Trigonal Bi4TeSeS from first principles

Bi4TeSeS was modelled from Sb4Te2S (R-3m; itself a constructed crystal) by replacing Sb by Bi, then making a 1 + 1 superlattice of Te and Se (0001) planes (on the ordered crystal's own axes).

How was it computed?
r2SCAN+D3(BJ): meta-GGA DFT (our DFT code), gave the structure
rVV10: plane-wave DFT (our DFT code), relaxed for itself
HSE06+D3(BJ): hybrid DFT (our DFT code), relaxed for itself

Computing times, on virtual CPUs of a shared AMD EPYC server
Method | k-points | One run
r2SCAN+D3(BJ) (our DFT code) | 6×6×6 | 2.1 min on 1 CPU
r2SCAN+D3(BJ) (VASP) | 6×6×6 | not given
rVV10 (our DFT code) | 6×6×6 | 61 s on 1 CPU
LAK (VASP) | 6×6×6 | not given
mTASK (VASP) | 6×6×6 | not given
HISS+SOC (our DFT code) | 4×4×4 | 8.8 min on 8 CPUs
HSE06+D3(BJ) (our DFT code) | 6×6×6 | 2.5 min on 6 CPUs
One run is the wall time to compute the 7-atom cell from scratch, at fixed geometry with those k-points, plus any analysis of its bands, orbitals and charges, which differs between methods.

The formation energy's elemental references include the S8 molecule. HSE06+D3(BJ) (our DFT code): In tests on layered crystals, this functional made a layer's own lattice about 1% too small, and put the layers about 3% too close.

Where are the atoms?
data_Bi4TeSeS
_symmetry_space_group_name_H-M 'R3m'
_symmetry_Int_Tables_number 160
_cell_length_a 4.289
_cell_length_b 4.289
_cell_length_c 41.135
_cell_angle_alpha 90
_cell_angle_beta 90
_cell_angle_gamma 120
loop_
_atom_site_label
_atom_site_fract_x
_atom_site_fract_y
_atom_site_fract_z
S1 0 0 0.9969
Bi1 0 0 0.8576
Bi2 0 0 0.1496
Bi3 0 0 0.7054
Bi4 0 0 0.2893
Se1 0 0 0.5864
Te1 0 0 0.4148

What does the calculation predict?
Property | Method and value
Formation energy (eV/atom) | r2SCAN+D3(BJ) gives −0.287, rVV10 gives −0.269, HSE06+D3(BJ) gives −0.283
Volume per atom (Å³) | r2SCAN+D3(BJ) gives 31.21, rVV10 gives 32.42, HSE06+D3(BJ) gives 29.15

It has no band gap in r2SCAN+D3(BJ).